Relaxed crystal structures

CeMgF6 (Fm-3m), relaxed in r2SCAN:
{"group": "Fm-3m", "cell": {"a": 8.294}, "sites": [["Ce", "4a", 0, 0, 0], ["Mg", "4b", 0.5, 0.5, 0.5], ["F", "24e", 0.261, 0, 0]]}
